Crystal record: Y4Sb2Se3 (P-43m)

This crystal was modelled from Y4As2Te3 (P-43m; itself a randomly generated crystal) by replacing As by Sb, then replacing Te by Se.

r2SCAN: meta-GGA DFT (our DFT code), gave the structure
HSE06: hybrid DFT (VASP), at the r2SCAN geometry
PBE: plane-wave DFT (GPAW), relaxed for itself
PET-OMat-S+D3(BJ): machine-learned potential, relaxed for itself

Computing times, on virtual CPUs of a shared Intel Xeon (Granite Rapids) server
Method | k-points | One run
r2SCAN (our DFT code) | 4×4×4 | 95 s on 1 CPU
r2SCAN (VASP) | 4×4×4 | not given
PBE (GPAW) | 4×4×4 | not given
LAK (VASP) | 4×4×4 | not given
HSE06 (VASP) | 2×2×2 | not given
PET-OMat-S+D3(BJ) | n/a | under 1 s on 1 CPU
One run is the wall time to compute the 9-atom cell from scratch, at fixed geometry with those k-points, plus any analysis of its bands, orbitals and charges, which differs between methods.

A machine-learned potential finds that this structure, once disturbed, distorts and gains at least 280 meV per atom.

Cubic, P-43m (No. 215), with a = 6.895 Å
Sb 1a (0, 0, 0), 1b (1/2, 1/2, 1/2)
Y 4e (0.235, 0.235, 0.235)
Se 3d (0, 0, 1/2)

Y has 2 Sb at 2.81 to 3.16 and 3 Se at 2.93 Å.

Band gap (eV): r2SCAN gives 0.21, HSE06 gives 0.54, PBE gives 0.05
Formation energy (eV/atom): r2SCAN gives −1.222, PBE gives −1.011, PET-OMat-S+D3(BJ) gives −0.926
Volume per atom (Å³): r2SCAN gives 36.42, PBE gives 36.45, PET-OMat-S+D3(BJ) gives 35.15

The r2SCAN gap is so narrow that the bands may be crossed or inverted.

At 0 K, PET-OMat-S+D3(BJ) finds a vibration that is very soft or unstable.